Relaxed point defects in Zr7Pt10 (Cmce)

Each is one defect in a periodic cell, named by the atoms that it adds and removes. Nearby atoms may have rearranged, and its site needn't be the most stable one. Unless it was free, the lattice is the bulk crystal's, which may come from another functional.

One Pt vacancy (Pt39Zr28), relaxed in r2SCAN:
67
Lattice="0 -9.6678 0 6.6038 -4.8339 -9.6431 0 19.3356 19.2862" pbc="T T T"
Pt 6.588 -10.715 -8.598
Zr 6.589 -7.938 -7.893
Zr 6.588 -3.063 -6.588
Pt 6.589 -5.809 -5.786
Pt 4.673 -7.66 -4.817
Zr 4.095 -4.849 -4.817
Pt 4.72 -2.088 -4.785
Zr 6.589 -0.012 -4.806
Zr 6.589 -6.628 -3.045
Pt 1.941 -4.863 -2.804
Pt 4.657 -0.047 -2.817
Zr 3.311 -7.245 -2.403
Zr 3.27 -2.413 -2.387
Pt 4.732 -4.815 -2.052
Pt 1.916 -9.683 -1.999
Zr 6.588 -1.776 -1.734
Pt 6.589 1.021 -1.043
Pt 1.925 -7.65 -0.008
Zr 2.486 -4.844 -0.001
Pt 4.656 -2.833 -0.007
Pt 1.903 -2.026 0.028
Zr 4.096 -0.014 0.006
Pt 4.671 2.808 0.012
Zr 6.589 4.83 0.03
Pt 6.589 -1.048 1.04
Zr 6.589 1.744 1.764
Pt 1.908 0.006 2.018
Pt 4.65 4.838 2.023
Zr 3.293 -2.431 2.42
Zr 3.278 2.401 2.426
Pt 1.91 -4.836 2.824
Pt 4.653 0.022 2.828
Zr 6.589 6.583 3.08
Pt 6.589 3.774 3.786
Pt 1.901 -2.826 4.825
Zr 2.479 -0.015 4.827
Zr 4.086 4.826 4.836
Pt 4.65 7.641 4.825
Zr 6.589 9.665 4.837
Pt 4.645 2.022 4.851
Pt 1.854 2.746 4.857
Pt 6.589 5.865 5.86
Zr 6.589 3.075 6.586
Pt 1.916 4.785 6.825
Pt 4.633 9.638 6.84
Zr 3.262 7.256 7.24
Zr 3.303 2.42 7.255
Pt 1.841 0.018 7.591
Pt 4.659 4.818 7.643
Zr 6.589 7.904 7.884
Pt 6.589 10.69 8.608
Pt 1.918 2.001 9.636
Zr 2.478 4.819 9.65
Zr 6.589 4.836 9.649
Pt 4.649 6.852 9.635
Zr 4.088 9.658 9.643
Pt 1.903 7.642 9.656
Pt 4.671 12.475 9.67
Pt 1.925 9.671 11.667
Pt 4.666 14.506 11.66
Zr 3.298 7.234 12.07
Zr 3.28 12.07 12.063
Pt 1.922 4.856 12.471
Pt 4.665 9.666 12.468
Pt 1.93 6.855 14.494
Zr 2.487 9.66 14.48
Pt 1.924 12.476 14.467

One interstitial B atom (BPt40Zr28), relaxed in r2SCAN with the lattice free:
69
Lattice="0 -9.651 -0.003 -6.6264 4.8225 -9.6908 0 19.296 -19.3786" pbc="T T T"
Pt -6.618 18.248 -28.012
Zr -6.618 21.065 -27.352
Zr -6.618 16.173 -26.019
Pt -6.618 13.412 -25.306
Zr -6.618 19.223 -24.476
Pt -4.662 11.645 -24.285
Pt -4.659 17.265 -24.266
Zr -4.112 14.45 -24.248
Pt -6.618 15.505 -23.226
Zr -6.618 12.724 -22.569
Pt -4.657 9.626 -22.246
B -6.618 10.192 -22.196
Pt -1.944 14.434 -22.207
Zr -3.295 12.053 -21.816
Zr -3.316 16.867 -21.808
Pt -4.709 14.427 -21.42
Pt -1.969 19.254 -21.409
Zr -6.618 7.768 -21.116
Pt -6.618 10.68 -20.252
Pt -4.695 6.793 -19.404
Pt -1.914 11.649 -19.404
Pt -4.655 12.424 -19.36
Zr -6.618 14.386 -19.384
Zr -2.512 14.448 -19.402
Pt -1.941 17.252 -19.384
Zr -4.105 9.611 -19.35
Pt -6.618 8.581 -18.301
Zr -6.618 11.408 -17.469
Pt -4.72 4.818 -17.363
Pt -1.932 9.64 -17.39
Zr -3.329 7.223 -16.971
Zr -3.296 12.03 -16.967
Pt -1.983 14.493 -16.624
Pt -4.677 9.66 -16.529
Zr -6.618 6.575 -16.3
Pt -6.618 3.789 -15.542
Pt -1.948 6.823 -14.594
Zr -2.498 9.627 -14.557
Pt -1.95 12.443 -14.575
Pt -4.692 2 -14.524
Zr -4.127 4.81 -14.539
Pt -4.683 7.611 -14.544
Zr -6.618 9.619 -14.507
Pt -6.618 5.859 -13.453
Zr -6.618 3.062 -12.754
Pt -1.953 4.804 -12.556
Pt -4.665 -0.039 -12.519
Zr -3.294 2.394 -12.12
Zr -3.315 7.231 -12.126
Pt -4.641 4.781 -11.721
Pt -1.901 9.604 -11.729
Zr -6.618 -1.77 -11.448
Pt -6.618 1.015 -10.752
Pt -4.696 -2.825 -9.716
Zr -4.098 -0.026 -9.714
Pt -1.914 1.97 -9.713
Pt -4.669 2.778 -9.696
Zr -6.618 4.804 -9.733
Zr -2.505 4.788 -9.659
Pt -1.955 7.601 -9.669
Pt -4.677 -4.834 -7.702
Pt -1.89 -0.004 -7.673
Zr -3.313 -2.444 -7.28
Zr -3.281 2.4 -7.281
Pt -4.627 0.02 -6.936
Pt -1.933 4.837 -6.838
Pt -1.927 2.788 -4.853
Pt -1.918 -2.823 -4.834
Zr -2.482 -0.013 -4.848

One interstitial O atom (OPt40Zr28), relaxed in r2SCAN with the lattice free:
69
Lattice="-0.0116 9.6874 -0.0261 6.6099 4.8094 9.6432 0.0277 -19.3223 -19.2632" pbc="T T T"
Pt 0.072 -15.56 -18.226
Zr 0.172 -12.666 -17.465
Pt 1.955 -12.458 -14.476
Zr 2.51 -9.65 -14.468
Pt 1.934 -6.823 -14.508
Zr 0.021 -4.81 -14.454
Pt 0.018 -8.612 -13.416
Zr 0.029 -11.415 -12.716
Pt 1.937 -4.818 -12.471
Pt 4.698 -9.657 -12.447
Zr 3.336 -12.062 -12.064
Zr 3.273 -7.222 -12.094
Pt 4.705 -14.47 -11.665
Pt 1.955 -9.678 -11.651
Pt 4.693 -6.728 -9.843
Zr 4.131 -9.684 -9.656
Pt 1.921 -7.627 -9.661
Zr 2.485 -4.803 -9.659
Pt 1.94 -2.005 -9.661
Pt 4.69 -12.459 -9.625
Zr 0.027 -9.663 -9.642
O 4.807 -8.207 -8.235
Pt 4.67 -4.802 -7.655
Pt 1.921 0.023 -7.654
Zr 3.288 -7.238 -7.215
Zr 3.277 -2.448 -7.237
Pt 1.916 -4.814 -6.833
Pt 4.698 -9.863 -6.713
Zr 6.61 -3.086 -6.567
Zr 0.013 1.767 -6.589
Pt 6.599 -5.866 -5.855
Pt 4.681 -7.684 -4.806
Zr 4.106 -4.846 -4.814
Pt 1.921 -2.818 -4.798
Pt 4.685 -2.061 -4.797
Zr 2.48 -0.008 -4.824
Pt 1.917 2.814 -4.844
Pt 4.672 -0.028 -2.814
Pt 1.948 4.798 -2.839
Zr 3.311 -2.44 -2.417
Zr 3.317 2.413 -2.435
Pt 4.698 -4.894 -2.006
Pt 1.932 -0.038 -2.024
Zr 6.605 -1.759 -1.764
Zr -0.001 3.103 -1.758
Pt 6.608 1.037 -1.058
Pt 0.042 5.889 -1.094
Pt 4.694 -2.836 -0.031
Zr 0.013 0.041 -0.009
Zr 4.105 -0.012 -0.01
Pt 1.96 2.013 -0.045
Pt 4.695 2.806 -0.001
Zr 2.517 4.833 -0.016
Pt 1.935 7.67 -0.009
Pt 6.598 -1.052 1.038
Zr 6.603 1.75 1.737
Pt 4.689 4.851 1.984
Pt 1.919 9.692 1.981
Zr 3.305 2.398 2.397
Zr 3.363 7.253 2.379
Pt 4.686 0.027 2.812
Pt 1.947 4.853 2.807
Pt 6.603 3.776 3.777
Zr 6.615 -0.014 4.832
Pt 4.672 2.016 4.836
Zr 4.107 4.84 4.801
Pt 4.685 7.662 4.782
Pt 6.599 5.873 5.864
Zr 6.587 3.064 6.583

One interstitial C atom (CPt40Zr28), relaxed in r2SCAN with the lattice free:
69
Lattice="0 -9.6151 -0.0015 -6.6415 4.8061 -9.69 0 19.2274 -19.3785" pbc="T T T"
Pt -4.756 19.241 -26.24
Zr -4.127 14.414 -24.282
Pt -4.66 17.204 -24.251
Pt -4.732 11.6 -24.18
Pt -4.727 9.55 -22.177
Pt -1.972 14.386 -22.219
Zr -3.352 12.029 -21.807
Zr -3.266 16.848 -21.808
Pt -4.639 14.472 -21.393
Pt -1.944 19.238 -21.414
Zr -4.148 9.617 -19.387
Pt -1.965 11.637 -19.407
Pt -4.713 12.44 -19.365
Zr -2.488 14.425 -19.396
Pt -1.91 17.234 -19.38
Pt -4.619 6.849 -19.315
Pt -0.002 13.4 -18.398
Zr -0.002 16.17 -17.645
Pt -1.948 9.661 -17.392
Pt -4.644 4.856 -17.309
Zr -3.346 12.016 -16.965
Zr -3.26 7.214 -16.937
Pt -4.71 9.617 -16.562
Pt -1.89 14.435 -16.55
Zr -0.002 11.39 -16.402
Pt -0.002 8.552 -15.634
Pt -4.677 7.594 -14.555
Zr -2.519 9.608 -14.592
Pt -1.985 12.398 -14.561
Pt -4.727 2.011 -14.539
Zr -4.115 4.805 -14.53
Pt -1.913 6.794 -14.49
Zr -0.002 14.364 -14.497
Pt -0.002 10.613 -13.66
Zr -0.002 7.867 -12.758
Pt -4.674 -0.035 -12.531
Pt -1.919 4.744 -12.487
Zr -3.379 2.427 -12.119
Zr -3.294 7.223 -12.117
Pt -4.701 4.817 -11.725
Pt -2.007 9.665 -11.703
C -0.002 10.155 -11.648
Zr -0.002 2.884 -11.398
Pt -0.002 5.838 -10.742
Pt -4.681 -2.784 -9.719
Zr -4.158 0.004 -9.707
Pt -4.735 2.813 -9.692
Zr -2.498 4.81 -9.697
Pt -1.932 7.634 -9.675
Pt -2.026 2.043 -9.625
Zr -0.002 0.044 -9.508
Pt -0.002 3.752 -8.658
Zr -0.002 6.535 -7.942
Pt -4.698 -4.76 -7.704
Pt -2.002 0.05 -7.619
Zr -3.299 -2.405 -7.277
Zr -3.385 2.408 -7.247
Pt -1.935 4.811 -6.872
Zr -0.002 1.792 -6.581
Pt -0.002 -1.02 -5.929
Pt -1.968 2.788 -4.865
Zr -0.002 -4.817 -4.821
Pt -1.918 -2.795 -4.849
Zr -2.53 -0.002 -4.84
Pt -0.002 1.045 -3.821
Zr -0.002 -1.729 -3.11
Zr -0.002 -6.555 -1.802
Pt -0.002 -3.753 -1.114
Zr -0.002 -9.59 -0.022

One interstitial H atom (HPt40Zr28), relaxed in r2SCAN with the lattice free:
69
Lattice="0.0012 9.6781 0.0014 6.6062 4.8385 -9.648 -0.0006 19.3535 -19.2967" pbc="T T T"
Pt 6.584 28.011 -27.966
Zr 6.606 30.808 -27.195
Pt 4.684 29.055 -26.128
Zr 6.598 25.901 -25.838
Zr 6.593 19.363 -24.092
Pt 4.674 21.376 -24.108
Zr 4.096 24.188 -24.118
Pt 4.682 27.009 -24.132
Pt 6.597 25.218 -23.073
Pt 4.671 19.331 -22.105
Zr 3.302 21.777 -21.715
Zr 3.309 26.614 -21.714
Pt 4.672 24.163 -21.302
Pt 1.927 29 -21.316
Pt 6.606 20.392 -20.336
Pt 4.678 16.534 -19.311
Zr 4.105 19.352 -19.299
Pt 1.942 21.37 -19.338
Pt 4.675 22.163 -19.28
Zr 2.516 24.211 -19.331
Zr 6.603 24.188 -19.291
Pt 1.933 27.009 -19.289
Pt 6.604 18.311 -18.25
Pt 4.657 14.53 -17.287
Pt 1.93 19.368 -17.293
H 1.233 22.704 -17.096
Zr 3.303 16.935 -16.887
Zr 3.308 21.75 -16.872
Pt 4.676 19.375 -16.482
Pt 1.937 24.238 -16.436
Zr 6.606 16.267 -16.237
Pt 0.001 18.301 -15.512
Pt 4.678 11.702 -14.46
Zr 4.115 14.517 -14.468
Pt 1.935 16.534 -14.454
Pt 4.684 17.329 -14.487
Zr 2.5 19.345 -14.464
Pt 1.933 22.162 -14.436
Zr 0.01 17.591 -12.714
Pt 4.674 9.654 -12.473
Pt 1.934 14.499 -12.452
Zr 3.312 12.101 -12.056
Zr 3.305 16.942 -12.06
Pt 4.682 14.493 -11.662
Pt 1.933 19.34 -11.652
Zr 0.005 12.751 -11.402
Pt 6.604 10.728 -10.705
Pt 4.672 6.851 -9.661
Zr 4.105 9.678 -9.657
Pt 1.927 11.703 -9.658
Pt 4.68 12.5 -9.635
Zr 2.503 14.521 -9.647
Pt 1.931 17.331 -9.637
Zr 0.004 16.277 -7.894
Pt 4.677 4.847 -7.635
Pt 1.939 9.697 -7.644
Zr 3.312 7.255 -7.241
Zr 3.303 12.092 -7.239
Pt 1.935 14.537 -6.838
Pt 0.002 8.633 -5.877
Pt 1.934 6.863 -4.821
Zr 2.505 9.676 -4.831
Pt 1.926 12.488 -4.839
Zr 0.003 14.517 -4.833
Pt 0.003 10.715 -3.787
Zr 0.008 7.908 -3.07
Pt 1.933 4.819 -2.826
Zr 0 3.085 -1.773
Zr 0.003 9.683 -0.006

One interstitial F atom (FPt40Zr28), relaxed in r2SCAN with the lattice free:
69
Lattice="-0.0636 -9.7361 -0.0234 -6.5191 4.8006 -9.642 -0.0426 -19.5191 -19.4123" pbc="T T T"
Pt -6.593 -20.772 -28.06
F -5.537 -16.524 -27.159
Zr -4.114 -24.397 -24.182
Pt -4.667 -21.594 -24.237
Zr -6.596 -19.571 -24.203
Pt -4.7 -17.519 -24.194
Zr -6.571 -16.436 -22.4
Pt -4.648 -19.597 -22.199
Zr -3.274 -21.997 -21.815
Zr -3.289 -17.149 -21.826
Pt -1.895 -19.593 -21.402
Pt -4.648 -14.713 -21.388
Zr -6.526 -11.59 -21.105
Pt -1.964 -21.579 -19.381
Zr -4.1 -19.564 -19.4
Pt -1.94 -17.565 -19.427
Pt -4.703 -16.747 -19.4
Zr -2.573 -14.758 -19.413
Zr -6.598 -14.668 -19.364
Pt -4.631 -12.665 -19.406
Pt -6.518 -10.865 -18.332
Zr -0.216 -22.953 -17.798
Zr -6.543 -8.084 -17.606
Pt -1.941 -19.525 -17.363
Pt -4.707 -14.668 -17.371
Zr -3.352 -17.147 -16.993
Zr -3.317 -12.261 -16.973
Pt -1.991 -14.701 -16.56
Pt -4.63 -9.8 -16.528
Zr -0.07 -17.666 -16.274
Pt -0.118 -20.42 -15.406
Pt -1.979 -16.669 -14.617
Zr -4.168 -14.664 -14.573
Pt -1.925 -12.623 -14.563
Pt -4.687 -11.861 -14.548
Zr -2.519 -9.788 -14.519
Pt -4.665 -7.772 -14.526
Zr -6.525 -0.108 -14.492
Pt -0.077 -18.336 -13.414
Zr -6.511 -6.714 -12.718
Pt -1.961 -14.677 -12.562
Pt -4.667 -9.835 -12.52
Zr -3.187 -7.356 -12.195
Zr -3.259 -12.213 -12.14
Pt -4.64 -4.842 -11.751
Pt -1.931 -9.802 -11.707
Zr -6.523 -1.93 -11.458
Pt -0.044 -13.589 -10.797
Pt -4.628 -7.07 -10.091
Pt -1.912 -11.786 -9.676
Zr -4.093 -9.818 -9.716
Pt -1.924 -7.698 -9.686
Zr -2.454 -4.907 -9.722
Pt -4.572 -2.878 -9.742
Zr -6.508 -4.978 -9.604
Pt -1.976 -9.675 -7.699
Pt -4.546 -4.57 -7.565
Zr -3.448 -7.306 -7.323
Zr -3.183 -2.4 -7.222
Pt -1.883 -4.906 -6.886
Pt -4.635 -0.035 -6.84
Zr -0.072 -7.954 -6.659
Pt -0.073 -10.811 -5.952
Pt -2 -6.94 -4.923
Pt -1.871 -2.868 -4.798
Zr -2.479 -0.013 -4.838
Pt -0.077 -8.713 -3.881
Pt -1.95 -4.994 -2.856
Pt -0.088 -3.933 -1.09

One interstitial He atom (HePt40Zr28), relaxed in r2SCAN with the lattice free:
69
Lattice="0.0052 -9.6885 0.01 -6.6053 4.8378 9.6632 -0.0147 19.3969 -19.3593" pbc="T T T"
He -1.318 12.323 -17.07
Pt -1.95 12.537 -14.466
Zr -0.024 14.559 -14.515
Pt -1.956 16.595 -14.471
Zr -2.52 19.402 -14.517
Zr -0.007 7.924 -12.727
Pt -1.946 14.547 -12.485
Pt -4.678 19.381 -12.526
Zr -3.323 12.14 -12.09
Zr -3.329 16.982 -12.091
Pt -1.941 9.681 -11.688
Pt -4.692 14.538 -11.7
Zr -0.012 3.104 -11.431
Pt -0.005 5.894 -10.702
Pt -1.943 7.676 -9.666
Zr -4.091 9.732 -9.703
Zr -0.012 9.699 -9.677
Pt -1.933 11.734 -9.692
Pt -4.677 12.539 -9.672
Zr -2.509 14.553 -9.673
Pt -4.707 16.573 -9.686
Pt -6.54 18.485 -8.78
Zr -6.614 21.201 -7.962
Zr -0.012 6.623 -7.916
Pt -1.949 9.716 -7.67
Pt -4.684 14.543 -7.669
Zr -3.322 7.271 -7.26
Zr -3.31 12.11 -7.264
Pt -1.937 4.877 -6.855
Pt -4.706 9.717 -6.858
Zr -0.005 1.764 -6.595
Zr -6.543 16.155 -6.461
Pt -0.005 -1.029 -5.888
Pt -6.609 13.463 -5.857
Pt -1.922 2.825 -4.856
Zr -2.516 9.698 -4.858
Zr -4.074 4.828 -4.823
Zr -0.006 4.865 -4.849
Pt -1.938 6.883 -4.839
Pt -4.678 7.676 -4.837
Pt -4.672 11.71 -4.829
Pt -6.597 15.56 -3.767
Zr -0.005 -1.744 -3.096
Pt -1.937 4.832 -2.841
Pt -4.687 9.676 -2.831
Zr -3.305 2.429 -2.426
Zr -3.318 7.271 -2.428
Pt -1.933 -0.038 -2.041
Pt -4.666 4.811 -2.003
Pt -1.946 2.028 -0.096
Pt -1.943 -2.018 -0.001
Zr -4.11 0.001 -0.002
Zr -0.009 0.008 -0.011
Pt -4.679 2.819 0.016
Zr -2.507 4.871 -0.027
Pt -4.688 6.871 -0.022
Pt -6.607 8.65 1.045
Pt -1.934 -0.022 2.009
Pt -4.679 4.864 2.011
Zr -3.322 -2.414 2.416
Zr -3.319 2.406 2.427
Pt -1.943 -4.717 2.826
Pt -4.676 0.034 2.82
Zr -4.097 -4.839 4.844
Pt -4.684 -2.016 4.821
Pt -4.677 2.038 4.841
Pt -6.606 5.891 5.873
Zr -6.599 -1.736 7.876
Pt -6.601 1.117 8.545
